Relaxed structures: amorphous Ge43As27Te16Se14

A learned potential made each cell by melting and quenching, and DFT then relaxed it at 0 K.

A cell of the glass, with its volume free (As26Ge42Se14Te16), relaxed in r2SCAN+rVV10:
98
Lattice="13.9098 0 0 0 13.9098 0 0 0 13.9098" pbc="T T T"
As 7.407 6.96 0.22
As 5.478 10.781 0.389
Se 4.654 13.05 0.35
Te 11.332 5.148 0.737
Se 0.241 11.15 0.697
Se 1.569 4.153 0.778
As 11.226 13.583 0.805
Ge 9.809 7.256 0.927
Ge 9.072 3.607 0.979
As 9.33 12.025 1.054
Ge 1.991 9.601 1.387
Ge 12.507 9.576 1.398
Te 5.411 3.186 1.752
Ge 6.225 5.667 2.13
Te 3.847 6.887 2.083
Te 0.257 7.775 2.332
As 12.952 2.377 2.48
Ge 10.646 10.691 2.648
Ge 3.756 13.192 2.552
As 2.431 1.328 2.652
Te 8.555 1.451 2.722
Ge 11.051 0.876 2.901
Ge 3.134 10.895 3.14
As 0.287 0.35 3.263
Te 9.411 8.476 3.357
Ge 12.721 4.495 3.944
Se 5.743 13.758 3.991
As 5.266 10.085 4.091
Ge 5.584 2.447 4.367
Se 10.14 4.755 4.406
Ge 4.551 7.755 4.419
Te 1.117 11.288 4.661
Te 6.547 6.09 4.764
Ge 3.166 2.046 4.914
Ge 8.179 2.926 4.908
Ge 10.602 11.588 4.947
Ge 11.609 7.887 5.106
As 11.364 -0.001 5.17
Te 1.743 4.166 5.417
Ge 0.036 0.37 5.818
Ge 13.274 2.931 5.817
Se 12.11 10.104 6.037
Se 8.444 11.295 6.006
Te 2.545 7.613 6.1
Ge 4.705 13.174 6.144
Ge 9.497 1.181 6.307
As 4.956 10.749 6.418
Ge 2.545 10.186 6.524
As 2.604 0.421 6.624
Ge 10.103 4.898 6.802
Te 9.59 7.491 7.262
Ge 8.404 13.196 7.485
Te 7.706 3.961 7.681
As 12.229 4.041 7.816
Se 6.133 0.013 7.891
Se 13.624 7.348 8.03
Ge 10.8 2.094 8.238
Te 4.062 3.325 8.542
As 1.551 11.142 8.542
Se 12.381 0.311 8.652
Ge 1.639 2.028 8.839
Ge 2.124 5.415 8.838
Ge 7.415 6.317 9.046
Ge 11.479 7.709 9.111
As 4.555 8.662 9.376
Ge 0.288 9.247 9.425
Se 8.086 9.444 9.811
Se 11.931 10.041 9.767
As 3.607 10.891 9.889
Ge 8.837 13.211 9.924
Ge 9.612 2.889 10.283
Ge 3.019 7.106 10.507
Ge 9.168 5.329 10.638
Ge 7.708 1.37 10.728
Ge 5.473 2.641 10.709
Ge 11.173 13.695 10.668
Te 0.711 4.108 10.766
Se 11.351 6.253 10.961
Te 2.417 0.495 11.079
As 6.005 5.03 11.111
As 6.206 8.796 11.221
Ge 8.36 11.266 11.378
As 1.147 8.407 11.551
As 11.39 2.014 11.717
Ge 12.416 11.82 11.809
As 2.191 10.623 11.901
As 5.952 11.178 11.915
As 4.196 6.018 12.447
As 3.993 2.025 12.563
Ge 2.617 4.1 12.571
As 7.863 4.954 12.777
Ge 10.267 10.937 12.945
Te 0.418 0.308 13.042
Se 7.801 0.643 13.019
As 11.205 8.701 13.381
As 3.613 9.308 13.437
Ge 9.958 1.609 13.604
Ge 13.464 2.965 13.841

A cell of the glass, with its volume free (As28Ge44Se14Te16), relaxed in r2SCAN+rVV10:
102
Lattice="14.0658 0 0 0 14.0658 0 0 0 14.0658" pbc="T T T"
Ge 2.385 2.949 0.133
Ge 9.114 13.47 0.274
Se 8.246 9.787 0.443
Ge 5.169 0.765 0.509
Te 6.198 3.509 0.546
As 2.746 5.375 0.526
Se 13.068 6.204 0.494
Ge 12.875 0.133 0.726
As 8.98 5.894 0.713
Se 0.769 12.637 0.698
Se 9.995 1.697 0.885
Ge 4.324 8.799 1.23
As 1.779 9.064 1.206
Ge 11.99 8.131 1.38
Ge 1.038 6.706 1.63
Ge 5.723 10.996 1.805
Te 2.988 1.337 2.231
As 7.643 4.659 2.443
As 10.05 7.131 2.526
Te 6.674 13.853 2.514
Se 4.862 6.839 2.642
Te 10.718 12.022 2.598
Ge 8.421 8.982 2.662
Ge 9.483 2.918 2.903
As 12.86 1.118 3.195
As 11.942 3.436 3.169
Ge 1.121 10.491 3.241
Se 13.011 8.868 3.375
Se 3.756 11.619 3.411
Ge 5.271 1.744 3.817
Ge 6.261 8.393 3.785
Ge 0.364 6.675 4.056
As 8.923 10.876 4.15
Ge 10.921 14.027 4.246
Te 2.305 4.411 4.639
As 8.867 1.289 4.669
Ge 4.404 9.783 4.78
Te 2.023 8.578 5.091
As 10.581 9.546 5.478
Te 7.239 6.845 5.636
Te 4.312 0.061 5.672
Ge 11.834 3.543 5.652
Te 0.03 12.555 5.762
As 12.049 6.012 6.227
As 13.679 1.982 6.383
Te 6.076 3.822 6.436
As 9.676 2.693 6.549
Ge 3.893 5.639 6.547
Ge 11.693 13.25 6.477
Ge 1.104 3.84 6.846
Ge 9.045 8.212 6.831
Se 4.948 10.385 7.019
Ge 10.442 11.29 7.213
Ge 4.401 1.985 7.37
Se 8.096 11.891 7.399
As 13.496 9.16 7.849
Ge 10.843 1.007 7.905
As 13.806 5.646 7.911
As 10.293 6.428 7.993
Ge 1.328 11.927 7.95
Ge 2.834 9.918 8.117
Ge 1.439 7.64 8.317
As 2.943 3.808 8.412
Ge 8.045 9.756 8.509
As 12.803 2.178 8.695
Se 2.117 0.005 8.752
Ge 6.06 4.415 9.212
Ge 11.78 8.021 9.201
Te 5.157 7.042 9.328
Ge 5.66 1.352 9.425
As 13.602 11.042 9.451
Te 10.374 10.277 9.731
Te 5.742 12.863 9.803
As 9.703 14.033 9.818
As 12.836 4.769 10.081
As 13.25 0.302 10.243
Ge 7.978 1.661 10.197
Te 8.563 4.202 10.199
Ge 6.687 8.975 10.436
Ge 3.158 10.587 10.548
Ge 1.263 3.994 10.551
Ge 3.274 13.024 10.582
Ge 0.812 7.574 10.851
As 12.533 6.949 11.286
As 0.916 10.01 11.357
As 11.229 1.08 11.496
Ge 0.827 1.655 11.526
Te 4.363 2.425 11.488
Se 8.494 7.78 11.475
Ge 4.653 5.744 11.713
As 2.14 5.799 12.133
Ge 4.983 9.92 12.099
As 2.859 0.489 12.468
Se 7.626 0.757 12.468
As 11.377 13.202 13.015
Ge 8.546 2.979 13.22
Ge 4.984 7.721 13.226
Se 5.129 11.836 13.586
Ge 7.461 7.642 13.678
Te 13.73 2.493 13.784
Se 11.997 9.907 13.814
Ge 0.3 10.474 13.77

A cell of the glass, with its volume free (As26Ge42Se14Te16), relaxed in r2SCAN+rVV10:
98
Lattice="13.7644 0 0 0 13.7644 0 0 0 13.7644" pbc="T T T"
As 1.704 2.239 0.085
As 1.62 12.401 0.091
As 11.045 3.428 0.308
Ge 0.398 10.315 0.288
As 2.35 8.813 0.729
As 5.17 0.588 0.988
Te 7.312 10.84 1.12
Te 11.685 11.012 1.082
Ge 4.959 11.87 1.149
Ge 13.207 2.83 1.409
As 13.462 6.805 1.406
As 11.018 6.996 1.521
Ge 7.178 8.151 1.527
Ge 3.809 5.999 1.64
As 9.254 2.525 1.832
Te 5.254 3.747 1.886
Ge 7.785 4.579 1.87
As 3.034 1.329 1.994
As 1.701 13.036 2.478
Se 12.541 1.017 2.809
Ge 13.579 4.805 2.911
Te 2.954 9.143 3.235
Ge 3.61 11.625 3.171
Se 13.036 9.129 3.697
Ge 10.734 2.396 3.802
Se 1.866 5.436 3.945
Te 7.641 13.426 3.91
Ge 8.186 5.95 3.971
Ge 10.944 7.843 4.126
As 11.565 4.691 4.337
Se 8.767 9.268 4.323
Te 5.523 6.362 4.502
Te 4.837 1.957 4.765
As 2.123 1.806 5.139
Ge 8.786 11.436 5.242
Se 11.043 12.223 5.331
Se 8.342 4.03 5.548
Ge 4.42 11.996 5.474
Te 0.405 12.211 5.606
Ge 10.794 0.807 5.776
Ge 2.515 4.142 5.901
Ge 13.664 9.622 5.943
Ge 6.064 13.76 5.96
As 13.08 1.669 6.285
Ge 9.738 5.965 6.474
Ge 12.449 4.026 6.568
Ge 5.015 4.354 6.586
Ge 6.001 7.68 6.711
As 5.523 10.132 6.79
As 1.883 8.551 6.889
As 2.54 12.266 7.041
Se 11.945 8.735 7.343
Ge 2.298 0.953 7.418
As 0.767 4.953 7.45
Ge 7.633 11.244 7.457
Se 9.265 1.2 7.575
As 8.01 7.125 8.085
Se 10.964 4.73 8.265
Te 4.25 6.617 8.376
Ge 6.855 13.517 8.376
Se 4.09 2.176 8.522
Ge 0.135 7.413 8.481
As 0.104 1.183 8.561
As 2.054 10.198 8.738
Ge 8.459 9.428 8.956
As 11.852 11.929 8.957
Ge 4.522 9.957 9.097
As 0.369 3.522 9.427
Se 4.7 12.479 9.436
Ge 10.254 0.076 9.486
Te 7.051 3.556 9.585
Ge 6.573 6.265 10.037
Ge 10.54 10.17 10.092
Ge 2.594 2.882 10.262
Se 11.326 1.908 10.612
Ge 8.17 13.281 10.812
Te 1.921 8.41 10.878
As 13.362 12.235 10.892
Te 6.86 9.386 11.09
As 11.823 8.418 11.296
Se 3.683 4.689 11.439
Ge 5.836 12.351 11.606
Ge 13.708 9.885 11.679
As 2.41 0.98 11.796
Te 9.121 6.033 11.789
Ge 5.872 3.29 11.908
Se 9.514 11.465 11.959
Ge 4.861 0.953 12.312
Ge 11.605 12.583 12.671
Ge 10.842 1.264 12.837
Te 13.675 5.462 12.843
Te 8.247 0.956 13.003
Ge 8.45 8.308 13.073
Ge 7.148 5.075 13.264
As 3.461 10.803 13.264
Te 5.381 7.118 13.452
Ge 2.347 4.698 13.565
Ge 10.81 8.747 13.554

A cell of the glass, with its volume free (As28Ge44Se14Te16), relaxed in r2SCAN+rVV10:
102
Lattice="13.9583 0 0 0 13.9583 0 0 0 13.9583" pbc="T T T"
Ge 0.922 2.917 0.28
Se 12.991 1.276 0.569
Te 6.582 8.02 0.555
As 8.928 9.132 0.655
As 8.209 13.464 1.22
Ge 7.151 5.555 1.386
Se 1.17 12.988 1.508
Se 4.502 0.969 1.766
Ge 3.652 12.393 1.879
Ge 11.027 4.23 2.038
Te 3.121 9.362 2.068
Se 4.981 4.826 2.263
As 12.861 5.932 2.349
Te 0.997 4.319 2.544
Te 12.904 9.603 2.549
As 10 12.868 2.778
As 9.131 5.653 2.919
Ge 13.886 1.34 3.107
As 6.283 11.512 3.137
As 7.634 2.167 3.281
Ge 1.112 7.955 3.364
Ge 2.805 1.423 3.569
Ge 0.779 11.547 3.621
As 9.078 8.837 3.841
Te 11.661 2.699 4.116
Ge 4.729 9.749 4.146
Ge 8.545 11.239 4.143
Ge 9.622 0.925 4.163
Se 5.39 7.44 4.266
As 7.739 4.335 4.448
Ge 11.405 9.039 4.637
Se 13.036 13.186 4.584
As 3.124 13.184 4.844
Ge 5.6 13.067 4.932
Ge 6.38 1.458 5.259
As 4.153 2.487 5.443
Se 1.259 9.302 5.47
Te 11.738 6.637 5.651
Te 1.379 5.404 5.974
As 9.283 3.658 6.269
Ge 8.411 8.667 6.28
Ge 3.669 10.585 6.329
As 9.213 0.073 6.447
Ge 6.168 7.565 6.493
Te 11.431 10.647 6.671
As 8.619 11.124 6.654
Ge 3.774 4.628 6.779
As 3.287 0.655 6.914
As 0.959 1.512 6.93
Ge 13.643 13.332 6.946
Ge 1.927 7.698 7.156
Te 5.962 11.883 7.229
As 7.776 1.923 7.273
As 6.36 5.358 7.54
As 10.164 7.488 7.624
Ge 11.364 0.227 7.703
Se 4.32 8.538 7.725
Ge 8.796 5.455 7.868
Te 11.83 2.817 8.03
Ge 0.587 11.076 8.093
Ge 2.985 3.507 8.92
Se 2.631 11.997 9.19
Ge 1.132 1.889 9.389
Ge 0.796 8.338 9.377
Se 9.085 11.606 9.711
Te 1.342 5.511 9.838
Ge 5.569 5.677 9.886
Ge 10.999 13.064 9.961
Ge 9.11 4.714 10.147
As 12.914 11.411 10.174
Ge 12.736 1.802 10.295
As 8.267 8.259 10.318
Se 4.828 3.437 10.472
Ge 1.897 13.803 10.499
Te 9.069 2.167 10.665
As 11.296 5.634 10.82
Se 2.748 8.893 10.82
Ge 3.467 6.649 10.949
Te 6.172 9.695 11.018
Te 6.283 0.25 11.28
As 7.461 6.12 11.405
Ge 7.587 11.856 11.583
As 12.368 3.693 11.874
As 0.042 12.784 11.896
Ge 11.83 9.943 12.042
Ge 3.77 0.17 12.103
As 9.81 8.46 12.332
Ge 11.501 13.668 12.331
Ge 0.513 4.822 12.647
Se 13.627 8.515 12.782
As 10.478 6.223 13.062
Ge 9.459 0.999 13.166
Te 3.866 11.742 13.188
Se 3.651 6.213 13.294
Te 7.152 3.666 13.476
Ge 1.164 11.162 13.671
Ge 12.873 6.436 13.81
Ge 8.794 11.529 13.766
As 11.279 11.595 13.758
Ge 3.263 1.927 13.882
Ge 11.13 2.777 13.911
Ge 4.598 4.065 13.944

A cell of the glass, with its volume free (As26Ge42Se14Te16), relaxed in r2SCAN+rVV10:
98
Lattice="13.9878 0 0 0 13.9878 0 0 0 13.9878" pbc="T T T"
As 13.272 2.532 0.108
Ge 1.903 3.64 0.221
Te 8.052 12.07 0.152
Se 0.949 9.331 0.296
Se 9.657 1.291 0.42
As 7.835 7.939 0.559
Ge 6.609 10.057 0.827
Ge 3.326 9.034 0.868
Te 12.797 5.911 1.047
As 4.022 6.693 1.073
Ge 11.187 9.546 1.109
Te 3.074 12.765 1.244
Ge 10.447 11.981 1.494
Se 6.828 4.336 1.56
Te 3.977 2.532 1.77
Ge 10.186 5.375 1.754
Ge 6.337 6.636 2.017
As 9.642 7.941 2.248
Ge 13.375 9.24 2.256
Ge 13.868 1.654 2.422
Ge 5.669 13.181 2.515
Ge 2.208 0.753 2.747
Ge 3.515 10.597 2.799
As 2.594 6.531 3.036
As 5.928 10.67 3.118
As 13.986 11.466 3.215
Ge 13.164 5.576 3.549
Se 12.067 0.678 3.605
Ge 3.07 4.193 3.589
As 0.662 3.598 3.852
Ge 13.858 7.816 4.238
Ge 8.333 9.074 4.196
Te 9.941 11.646 4.315
Te 10.831 4.956 4.467
Te 7.026 6.456 4.491
As 1.966 10.958 4.642
As 3.803 7.721 4.843
Ge 12.378 11.053 5.031
Se 4.906 13.419 4.958
As 2.661 0.191 5.111
Ge 10.884 2.154 5.261
As 4.549 3.787 5.504
Ge 1.675 8.718 5.643
As 12.398 8.771 6.02
Ge 9.871 8.854 6.202
Ge 0.926 3.241 6.265
Ge 3.633 5.867 6.446
As 3.077 2.127 6.624
Te 6.029 10.337 6.757
Se 13.005 12.573 6.836
Se 9.394 13.945 6.929
Se 1.341 5.491 7.069
Te 12.77 2.298 7.308
Se 8.866 6.965 7.535
Ge 0.236 8.581 7.844
Se 12.047 6.014 8.147
Ge 6.872 8.27 8.084
As 9.714 10.378 8.149
Te 2.778 12.442 8.082
Ge 4.913 6.804 8.34
Ge 0.438 11.081 8.323
Ge 10.921 12.558 8.31
Te 5.965 0.757 8.525
Ge 8.532 0.994 8.895
Se 9.285 3.261 8.854
Ge 5.065 11.018 9.23
Ge 13.394 4.417 9.42
As 11.495 9.286 9.442
Te 5.972 4.901 9.706
Ge 10.426 6.947 9.723
Te 3.513 8.607 9.707
As 3.02 3.051 10.106
Ge 1.987 13.482 10.424
Te 7.423 9.113 10.529
As 11.482 0.274 10.814
Ge 4.896 1.536 10.807
As 1.003 1.766 10.767
As 0.564 11.479 10.772
As 9.088 13.606 10.872
Ge 9.606 3.498 11.213
Te 0.987 6.223 11.157
As 10.652 10.273 11.53
Ge 12.326 12.067 11.603
Ge 5.256 8.22 11.727
Se 3.978 13.5 11.746
Te 11.991 4.265 11.751
Ge 4.959 5.727 12.007
Ge 2.8 4.542 12.071
Ge 13.93 8.669 12.063
Ge 8.585 1.54 12.288
Se 8.624 5.366 12.322
As 6.251 1.935 12.873
As 11.539 8.449 12.898
As 1.298 1.385 13.22
Ge 6.642 4.366 13.177
As 4.701 10.141 13.169
Ge 11.738 0.794 13.292
Se 12.773 12.644 13.912

A cell of the glass, with its volume free (As28Ge44Se14Te16), relaxed in r2SCAN+rVV10:
102
Lattice="14.0148 0 0 0 14.0148 0 0 0 14.0148" pbc="T T T"
As 3.642 5.488 0.05
Ge 4.642 9.203 0.026
Ge 13.079 3.306 0.206
Ge 10.83 12.72 0.243
Se 9.419 0.575 0.604
As 3.093 12.992 0.744
Ge 13.279 13.229 0.651
Ge 5.189 11.64 0.771
Te 6.748 8.035 1.329
Te 11.071 4.959 1.437
Ge 5.574 2.216 1.585
Te 9.975 10.577 1.56
Se 13.447 1.327 1.738
Te 0.624 5.041 1.668
Te 2.525 8.688 1.753
As 4.823 4.571 2.029
Ge 12.404 9.426 2.111
Ge 2.11 11.282 2.257
Ge 13.696 11.573 2.418
Ge 4.005 0.473 2.483
Ge 8.351 0.041 2.709
Ge 6.7 12.134 2.686
Se 7.377 2.212 3.117
Ge 2.618 4.389 3.188
Ge 12.573 6.581 3.283
Ge 11.245 3.079 3.431
Ge 6.164 6.38 3.415
Ge 7.878 9.933 3.378
Ge 3.926 7.6 3.783
Te 2.299 1.885 3.963
Te 10.007 7.419 3.957
As 10.361 0.194 4.257
As 5.154 13.245 4.311
Ge 3.284 11.644 4.362
As 13.392 12.667 4.592
As 2.109 6.189 4.826
Se 4.714 9.72 4.849
Se 9.237 3.87 4.917
Te 12.999 4.446 5.128
Se 11.988 10.854 5.407
Ge 4.783 1.864 5.49
Se 8.072 11.195 5.889
As 1.445 11.983 5.912
Ge 10.191 12.333 5.886
Ge 9.442 1.681 6.006
Se 5.435 4.251 5.956
Ge 9.867 7.037 6.469
Ge 10.856 4.616 6.741
Ge 3.3 5.001 6.661
Te 7.208 7.375 6.686
Se 7.369 0.622 6.817
Te 0.412 8.591 6.759
Ge 1.297 0.333 6.91
Te 4.249 8.488 7.252
As 3.621 1.146 7.596
As 11.249 2.189 7.614
Ge 8.165 9.59 7.738
As 2.141 3.085 7.771
Ge 2.259 10.245 7.921
As 0.666 6.38 8.133
As 10.529 8.894 8.055
Se 10.628 12.971 8.19
As 8.215 4.126 8.291
As 3.061 6.446 8.661
Ge 8.308 13.371 8.783
As 6.529 2.432 8.967
Se 0.548 13.087 8.98
Se 4.958 11.541 9.129
As 11.572 5.552 9.412
Ge 9.781 2.727 9.531
Ge 7.299 11.08 9.596
Ge 9.827 7.244 9.746
Ge 2.916 4.272 9.785
As 7.682 5.989 9.768
As 13.312 9.515 9.954
Ge 13.423 7.018 10.193
Ge 1.753 9.592 10.385
As 8.136 1.174 10.507
As 3.555 0.745 10.597
As 5.188 3.996 10.657
Ge 1.112 0.328 10.89
Se 13.793 2.303 10.85
Ge 4.141 12.451 11.202
As 10.972 4.022 11.263
Te 5.724 8.084 11.341
Ge 1.284 4.042 11.628
Ge 8.852 5.206 11.839
Te 10.438 11.961 11.761
Te 2.355 7.454 11.955
Ge 7.787 10.102 12.041
Ge 12.806 10.711 12.025
Ge 4.443 2.328 12.289
As 0.116 6.132 12.373
Te 9.83 7.619 12.353
As 2.396 11.057 12.353
Ge 5.582 5.684 12.507
Ge 0.424 12.572 12.505
Te 6.375 12.6 12.616
As 6.655 2.178 13.415
As 2.602 3.281 13.593
As 7.412 4.604 13.76
Se 13.088 9.125 13.772
